Relaxed surfaces of Ti5Te4 (I4/m)

Miller indices refer to the conventional cell with roughly a = 10.1 Å, c = 3.7 Å. A slab's termination, or an adsorbate's site, needn't be the most stable one. Unless it was free, the lattice is the bulk crystal's, which may come from another functional.

A (310) slab (16 Te and 20 Ti atoms), relaxed in PBEsol:
36
Lattice="3.6567 0 0 1.8284 15.9389 0 0 0 29.2805" pbc="T T F"
Te 1.828 7.948 7.355
Ti 3.657 5.978 7.894
Te 1.828 3.964 8.353
Ti 3.657 8.363 9.381
Ti 1.828 6.429 9.885
Ti 3.657 4.165 10.431
Te 3.657 1.442 10.474
Ti 3.657 15.471 11.151
Te 1.828 8.998 11.316
Te 1.828 13.464 11.561
Ti 3.657 7.045 12.041
Te 1.828 4.972 12.328
Ti 1.828 2.236 12.401
Ti 3.657 0.034 13.06
Ti 3.657 13.698 13.636
Te 3.657 10.99 13.758
Ti 1.828 8.949 14.067
Te 3.657 2.536 14.471
Te 3.657 7.027 14.81
Ti 1.828 0.614 15.214
Te 1.828 14.512 15.523
Ti 1.828 11.804 15.645
Ti 3.657 9.529 16.22
Ti 1.828 7.328 16.88
Te 1.828 4.592 16.952
Ti 3.657 2.518 17.239
Te 3.657 12.039 17.72
Te 1.828 0.565 17.965
Ti 1.828 10.032 18.13
Ti 3.657 5.398 18.85
Te 3.657 8.121 18.807
Ti 1.828 3.134 19.396
Ti 3.657 1.2 19.9
Te 1.828 5.599 20.927
Ti 3.657 3.585 21.386
Te 1.828 1.616 21.926

A (120) slab (20 Te and 25 Ti atoms), relaxed in PBEsol with the first 25 atoms held:
45
Lattice="3.6567 0 0 0 22.541 0 0 0 29.294" pbc="T T F"
Te 1.828 9.551 11.634
Te 0 12.766 11.858
Ti 1.828 21.414 12.112
Ti 1.828 6.762 12.393
Ti 1.828 14.651 12.673
Te 0 0.759 12.928
Te 1.828 3.974 13.152
Ti 0 8.736 13.52
Ti 1.828 11.551 13.52
Te 0 16.313 13.888
Te 1.828 19.528 14.112
Ti 0 5.636 14.367
Ti 0 13.525 14.647
Ti 0 21.414 14.927
Te 1.828 7.521 15.182
Te 0 10.736 15.406
Ti 1.828 15.498 15.774
Ti 0 18.313 15.774
Te 1.828 0.535 16.142
Te 0 3.749 16.366
Ti 1.828 12.398 16.621
Ti 1.828 20.287 16.901
Ti 1.828 5.635 17.182
Te 0 14.284 17.436
Te 1.828 17.498 17.66
Te 0 21.797 7.294
Ti 1.828 0.983 8.415
Ti 1.828 20.811 9.082
Te 0 2.817 9.307
Te 1.828 6.051 9.59
Ti 0 0.019 10.16
Ti 0 7.772 10.698
Te 0 19.742 10.846
Ti 1.828 2.01 11.227
Ti 0 4.743 11.233
Ti 1.828 2.498 18.067
Ti 0 22.306 18.061
Te 0 7.308 18.448
Ti 0 19.278 18.596
Ti 0 4.489 19.134
Te 1.828 20.998 19.704
Te 0 1.692 19.987
Ti 1.828 6.238 20.212
Ti 1.828 3.525 20.879
Te 0 5.252 22

A (210) slab (20 Te and 25 Ti atoms), relaxed in PBEsol with the first 25 atoms held:
45
Lattice="3.6567 0 0 0 22.541 0 0 0 28.2772" pbc="T T F"
Ti 0 9.017 11.602
Te 0 1.776 11.858
Ti 1.828 6.762 11.884
Te 0 11.749 11.911
Ti 1.828 13.807 11.885
Ti 1.828 22.258 11.884
Ti 0 4.507 12.167
Te 0 20.261 12.363
Te 1.828 9.043 13.66
Ti 1.828 2.255 13.856
Ti 0 0 14.139
Ti 0 7.045 14.139
Ti 0 15.496 14.138
Te 1.828 17.554 14.112
Te 1.828 4.987 14.165
Ti 1.828 20.286 14.421
Te 1.828 13.498 14.617
Te 0 2.28 15.914
Ti 0 18.034 16.11
Ti 1.828 0.283 16.394
Ti 1.828 8.734 16.392
Te 0 10.792 16.366
Ti 1.828 15.779 16.393
Te 0 20.765 16.419
Ti 0 13.524 16.676
Te 0 15.357 7.354
Ti 1.828 13.332 7.62
Te 0 11.278 7.814
Ti 1.828 15.487 9.416
Te 1.828 8.53 9.559
Ti 0 13.508 9.662
Ti 0 6.541 9.918
Ti 1.828 11.224 9.907
Te 1.828 4.503 10.067
Te 0 15.851 11.42
Te 0 6.69 16.857
Te 1.828 18.038 18.211
Ti 1.828 11.317 18.37
Ti 0 16 18.359
Ti 0 9.033 18.615
Te 1.828 14.011 18.718
Ti 1.828 7.054 18.861
Te 0 11.263 20.463
Ti 1.828 9.209 20.657
Te 0 7.184 20.923
